Relaxed structures: R-3m Bi2GeTe4(0001) on I-42d CuAlTe2(110)

10 cells of Bi2GeTe4(0001) on 3 of CuAlTe2(110), with [10-10] along [1-11]; the film is strained by −2.1% and −4.0% in the plane and +3.6% along its normal. The learned potential PET-MAD placed the film on the substrate, for up to three pairs of terminations. DFT then relaxed up to 6 Å on each side of the interface, with the rest of the substrate held and the rest of the film rigid, and the same atoms of each slab alone.

The interface (27 Al, 40 Bi, 27 Cu, 20 Ge and 134 Te atoms), relaxed in r2SCAN+rVV10:
248
Lattice="7.3394 0 0 0.1212 20.8014 0 0 0 60.48" pbc="T T F"
Te 7.248 2.566 7.013
Te 4.842 9.5 7.013
Te 2.436 16.433 7.013
Te 2.344 6.087 7.355
Te 7.277 13.021 7.355
Te 4.871 19.955 7.355
Cu 6.935 0.307 8.054
Al 1.873 3.648 8.146
Cu 4.529 7.241 8.054
Al 6.806 10.582 8.146
Cu 2.123 14.175 8.054
Al 4.4 17.515 8.146
Cu 6.497 3.397 9.306
Cu 4.091 10.33 9.306
Cu 1.685 17.264 9.306
Al 3.651 0.074 9.518
Te 3.84 2.682 9.544
Te 6.152 5.999 9.527
Al 1.245 7.007 9.518
Te 1.434 9.616 9.544
Te 3.746 12.933 9.527
Al 6.178 13.941 9.518
Te 6.367 16.549 9.544
Te 1.34 19.867 9.527
Te 0.058 2.599 11.606
Cu 2.492 3.472 11.588
Al 4.923 6.899 11.649
Te 4.991 9.533 11.606
Cu 0.086 10.406 11.588
Al 2.517 13.833 11.649
Te 2.585 16.466 11.606
Cu 5.019 17.339 11.588
Al 7.45 20.767 11.649
Te 2.444 6.05 11.677
Te 7.377 12.984 11.677
Te 4.971 19.918 11.677
Te 3.663 2.569 13.727
Te 1.257 9.503 13.727
Te 6.19 16.437 13.727
Cu 3.67 0 13.765
Al 6.136 3.467 13.765
Te 6.173 6.098 13.803
Cu 1.264 6.934 13.765
Al 3.73 10.401 13.765
Te 3.767 13.032 13.803
Cu 6.197 13.868 13.765
Al 1.324 17.334 13.765
Te 1.361 19.966 13.803
Cu 0 0 15.893
Te 7.333 2.569 15.931
Al 2.467 3.467 15.893
Te 2.504 6.098 15.855
Cu 4.933 6.934 15.893
Te 4.926 9.503 15.931
Al 0.061 10.401 15.893
Te 0.098 13.032 15.855
Cu 2.527 13.868 15.893
Te 2.52 16.437 15.931
Al 4.994 17.334 15.893
Te 5.031 19.966 15.855
Al 3.67 0 18.02
Cu 6.136 3.467 18.02
Te 6.13 6.036 17.982
Al 1.264 6.934 18.02
Cu 3.73 10.401 18.02
Te 3.724 12.97 17.982
Al 6.197 13.868 18.02
Cu 1.324 17.334 18.02
Te 1.317 19.904 17.982
Te 3.707 2.631 18.058
Te 1.301 9.565 18.058
Te 6.234 16.499 18.058
Al 0.039 0.043 20.125
Te 0.056 2.663 20.108
Al 4.939 6.932 20.144
Te 4.939 9.565 20.118
Te 0.083 12.921 20.143
Al 2.537 13.861 20.137
Te 2.562 16.496 20.077
Cu 4.986 17.348 20.149
Cu 2.519 3.429 20.229
Te 2.476 6.015 20.188
Cu 7.392 10.339 20.19
Te 5.035 19.922 20.18
Cu 6.253 13.724 22.246
Te 6.205 16.324 22.164
Al 1.27 17.373 22.186
Te 1.491 19.989 22.222
Al 6.16 3.484 22.28
Te 6.226 6.11 22.284
Cu 1.373 6.885 22.329
Te 1.202 9.452 22.331
Al 3.667 10.379 22.277
Te 3.786 13.015 22.283
Te 3.695 2.534 22.368
Cu 3.99 20.717 22.402
Al 4.656 17.742 23.649
Cu 7.109 0.274 23.788
Cu 4.511 7.097 23.812
Cu 2.128 14.104 23.822
Al 7.192 10.516 24.346
Al 2.434 3.662 24.413
Te 2.432 16.583 24.378
Te 7.323 2.691 24.485
Te 4.772 9.541 24.483
Te 7.293 13.056 24.463
Te 2.328 6.196 24.593
Te 5.126 20.021 24.587
Te 3.5 3.363 27.275
Te 7.376 9.739 27.357
Te 7.231 5.537 27.507
Te 3.648 7.628 27.597
Te 3.647 11.845 27.554
Te 7.312 17.997 27.628
Te 7.186 1.212 27.671
Te 7.296 13.959 27.702
Te 3.666 15.881 27.702
Te 3.544 20.026 27.685
Bi 1.121 3.413 29.25
Bi 4.839 5.509 29.338
Bi 1.189 7.572 29.334
Bi 4.865 9.716 29.318
Bi 1.214 11.782 29.312
Bi 4.708 1.338 29.365
Bi 4.889 17.989 29.427
Bi 4.872 13.83 29.491
Bi 1.197 15.953 29.49
Bi 1.19 20.03 29.526
Te 6.037 7.545 31.447
Te 6.068 3.427 31.517
Te 2.355 5.537 31.477
Te 2.463 9.672 31.474
Te 2.333 1.375 31.562
Te 6.126 11.732 31.599
Te 2.414 13.806 31.563
Te 6.116 15.921 31.598
Te 2.475 17.999 31.649
Te 6.07 20.119 31.565
Ge 7.256 1.347 33.238
Ge 3.598 3.427 33.238
Ge 7.28 5.507 33.238
Ge 3.623 7.587 33.238
Ge 7.304 9.667 33.238
Ge 3.647 11.747 33.238
Ge 7.329 13.828 33.238
Ge 3.671 15.908 33.238
Ge 7.353 17.988 33.238
Ge 3.695 20.068 33.238
Te 4.817 1.345 34.934
Te 1.16 3.425 34.934
Te 4.841 5.505 34.934
Te 1.184 7.585 34.934
Te 4.866 9.665 34.934
Te 1.208 11.746 34.934
Te 4.89 13.826 34.934
Te 1.232 15.906 34.934
Te 4.914 17.986 34.934
Te 1.257 20.066 34.934
Bi 2.374 1.344 37.089
Bi 6.056 3.424 37.089
Bi 2.398 5.505 37.089
Bi 6.08 7.585 37.089
Bi 2.422 9.665 37.089
Bi 6.104 11.745 37.089
Bi 2.447 13.825 37.089
Bi 6.128 15.905 37.089
Bi 2.471 17.985 37.089
Bi 6.152 20.065 37.089
Te 7.281 1.338 38.898
Te 3.624 3.418 38.898
Te 7.305 5.498 38.898
Te 3.648 7.578 38.898
Te 7.33 9.658 38.898
Te 3.672 11.738 38.898
Te 7.354 13.819 38.898
Te 3.696 15.899 38.898
Te 7.378 17.979 38.898
Te 3.72 20.059 38.898
Te 4.789 1.357 42.17
Te 1.131 3.437 42.17
Te 4.813 5.517 42.17
Te 1.155 7.597 42.17
Te 4.837 9.677 42.17
Te 1.179 11.758 42.17
Te 4.861 13.838 42.17
Te 1.204 15.918 42.17
Te 4.886 17.998 42.17
Te 1.228 20.078 42.17
Bi 2.355 1.354 43.982
Bi 6.036 3.434 43.982
Bi 2.379 5.514 43.982
Bi 6.061 7.594 43.982
Bi 2.403 9.675 43.982
Bi 6.085 11.755 43.982
Bi 2.427 13.835 43.982
Bi 6.109 15.915 43.982
Bi 2.451 17.995 43.982
Bi 6.133 20.075 43.982
Te 7.252 1.351 46.14
Te 3.595 3.431 46.14
Te 7.276 5.511 46.14
Te 3.619 7.591 46.14
Te 7.301 9.671 46.14
Te 3.643 11.751 46.14
Te 7.325 13.831 46.14
Te 3.667 15.912 46.14
Te 7.349 17.992 46.14
Te 3.692 20.072 46.14
Ge 4.809 1.347 47.834
Ge 1.152 3.427 47.834
Ge 4.834 5.507 47.834
Ge 1.176 7.587 47.834
Ge 4.858 9.667 47.834
Ge 1.2 11.747 47.834
Ge 4.882 13.828 47.834
Ge 1.225 15.908 47.834
Ge 4.906 17.988 47.834
Ge 1.249 20.068 47.834
Te 2.384 1.343 49.517
Te 6.066 3.423 49.517
Te 2.408 5.503 49.517
Te 6.09 7.583 49.517
Te 2.433 9.663 49.517
Te 6.114 11.744 49.517
Te 2.457 13.824 49.517
Te 6.139 15.904 49.517
Te 2.481 17.984 49.517
Te 6.163 20.064 49.517
Bi 7.294 1.34 51.682
Bi 3.637 3.42 51.682
Bi 7.318 5.5 51.682
Bi 3.661 7.581 51.682
Bi 7.343 9.661 51.682
Bi 3.685 11.741 51.682
Bi 7.367 13.821 51.682
Bi 3.709 15.901 51.682
Bi 7.391 17.981 51.682
Bi 3.734 20.061 51.682
Te 4.864 1.332 53.488
Te 1.207 3.412 53.488
Te 4.888 5.492 53.488
Te 1.231 7.572 53.488
Te 4.913 9.653 53.488
Te 1.255 11.733 53.488
Te 4.937 13.813 53.488
Te 1.279 15.893 53.488
Te 4.961 17.973 53.488
Te 1.304 20.053 53.488

The strained slab of R-3m Bi2GeTe4(0001) alone (40 Bi, 20 Ge and 80 Te atoms), relaxed in r2SCAN+rVV10:
140
Lattice="7.3394 0 0 0.1212 20.8014 0 0 0 40.32" pbc="T T F"
Te 7.237 1.355 7.215
Te 3.58 3.434 7.216
Te 7.262 5.514 7.216
Te 3.604 7.594 7.216
Te 7.285 9.674 7.216
Te 3.628 11.754 7.217
Te 7.311 13.835 7.217
Te 3.653 15.918 7.217
Te 7.334 17.998 7.216
Te 3.676 20.077 7.215
Bi 4.798 1.349 9.012
Bi 1.141 3.428 9.012
Bi 4.823 5.509 9.013
Bi 1.165 7.589 9.013
Bi 4.847 9.668 9.013
Bi 1.189 11.748 9.012
Bi 4.871 13.83 9.012
Bi 1.213 15.912 9.012
Bi 4.896 17.992 9.012
Bi 1.238 20.072 9.012
Te 2.375 1.343 11.172
Te 6.056 3.423 11.172
Te 2.399 5.503 11.172
Te 6.081 7.584 11.173
Te 2.423 9.663 11.172
Te 6.105 11.744 11.172
Te 2.447 13.824 11.171
Te 6.129 15.905 11.172
Te 2.472 17.985 11.172
Te 6.154 20.065 11.173
Ge 7.276 1.336 12.863
Ge 3.618 3.416 12.863
Ge 7.3 5.497 12.863
Ge 3.643 7.577 12.863
Ge 7.324 9.657 12.863
Ge 3.667 11.737 12.863
Ge 7.349 13.817 12.863
Ge 3.691 15.897 12.863
Ge 7.373 17.977 12.863
Ge 3.715 20.058 12.863
Te 4.837 1.334 14.559
Te 1.18 3.414 14.559
Te 4.861 5.495 14.559
Te 1.204 7.575 14.559
Te 4.886 9.655 14.559
Te 1.228 11.735 14.559
Te 4.91 13.815 14.559
Te 1.252 15.895 14.559
Te 4.934 17.975 14.559
Te 1.277 20.055 14.559
Bi 2.394 1.334 16.714
Bi 6.076 3.414 16.714
Bi 2.418 5.494 16.714
Bi 6.1 7.574 16.714
Bi 2.442 9.654 16.714
Bi 6.124 11.734 16.714
Bi 2.466 13.815 16.714
Bi 6.148 15.895 16.714
Bi 2.491 17.975 16.714
Bi 6.173 20.055 16.714
Te 7.301 1.327 18.523
Te 3.644 3.407 18.523
Te 7.325 5.487 18.523
Te 3.668 7.568 18.523
Te 7.35 9.648 18.523
Te 3.692 11.728 18.523
Te 7.374 13.808 18.523
Te 3.716 15.888 18.523
Te 7.398 17.968 18.523
Te 3.741 20.048 18.523
Te 4.809 1.346 21.795
Te 1.151 3.426 21.795
Te 4.833 5.507 21.795
Te 1.175 7.587 21.795
Te 4.857 9.667 21.795
Te 1.2 11.747 21.795
Te 4.881 13.827 21.795
Te 1.224 15.907 21.795
Te 4.906 17.987 21.795
Te 1.248 20.068 21.795
Bi 2.375 1.343 23.607
Bi 6.056 3.424 23.607
Bi 2.399 5.504 23.607
Bi 6.081 7.584 23.607
Bi 2.423 9.664 23.607
Bi 6.105 11.744 23.607
Bi 2.447 13.824 23.607
Bi 6.129 15.905 23.607
Bi 2.472 17.985 23.607
Bi 6.153 20.065 23.607
Te 7.272 1.34 25.764
Te 3.615 3.42 25.764
Te 7.296 5.5 25.764
Te 3.639 7.581 25.764
Te 7.321 9.661 25.764
Te 3.663 11.741 25.764
Te 7.345 13.821 25.764
Te 3.687 15.901 25.764
Te 7.369 17.981 25.764
Te 3.712 20.061 25.764
Ge 4.829 1.336 27.459
Ge 1.172 3.416 27.459
Ge 4.854 5.497 27.459
Ge 1.196 7.577 27.459
Ge 4.878 9.657 27.459
Ge 1.22 11.737 27.459
Ge 4.902 13.817 27.459
Ge 1.245 15.897 27.459
Ge 4.926 17.977 27.459
Ge 1.269 20.058 27.459
Te 2.404 1.332 29.142
Te 6.086 3.413 29.142
Te 2.428 5.493 29.142
Te 6.11 7.573 29.142
Te 2.453 9.653 29.142
Te 6.134 11.733 29.142
Te 2.477 13.813 29.142
Te 6.159 15.893 29.142
Te 2.501 17.974 29.142
Te 6.183 20.054 29.142
Bi 7.314 1.33 31.306
Bi 3.657 3.41 31.306
Bi 7.338 5.49 31.306
Bi 3.681 7.57 31.306
Bi 7.363 9.65 31.306
Bi 3.705 11.73 31.306
Bi 7.387 13.81 31.306
Bi 3.729 15.891 31.306
Bi 7.411 17.971 31.306
Bi 3.753 20.051 31.306
Te 4.884 1.321 33.113
Te 1.227 3.402 33.113
Te 4.909 5.482 33.113
Te 1.251 7.562 33.113
Te 4.933 9.642 33.113
Te 1.275 11.722 33.113
Te 4.957 13.802 33.113
Te 1.299 15.883 33.113
Te 4.981 17.963 33.113
Te 1.324 20.043 33.113
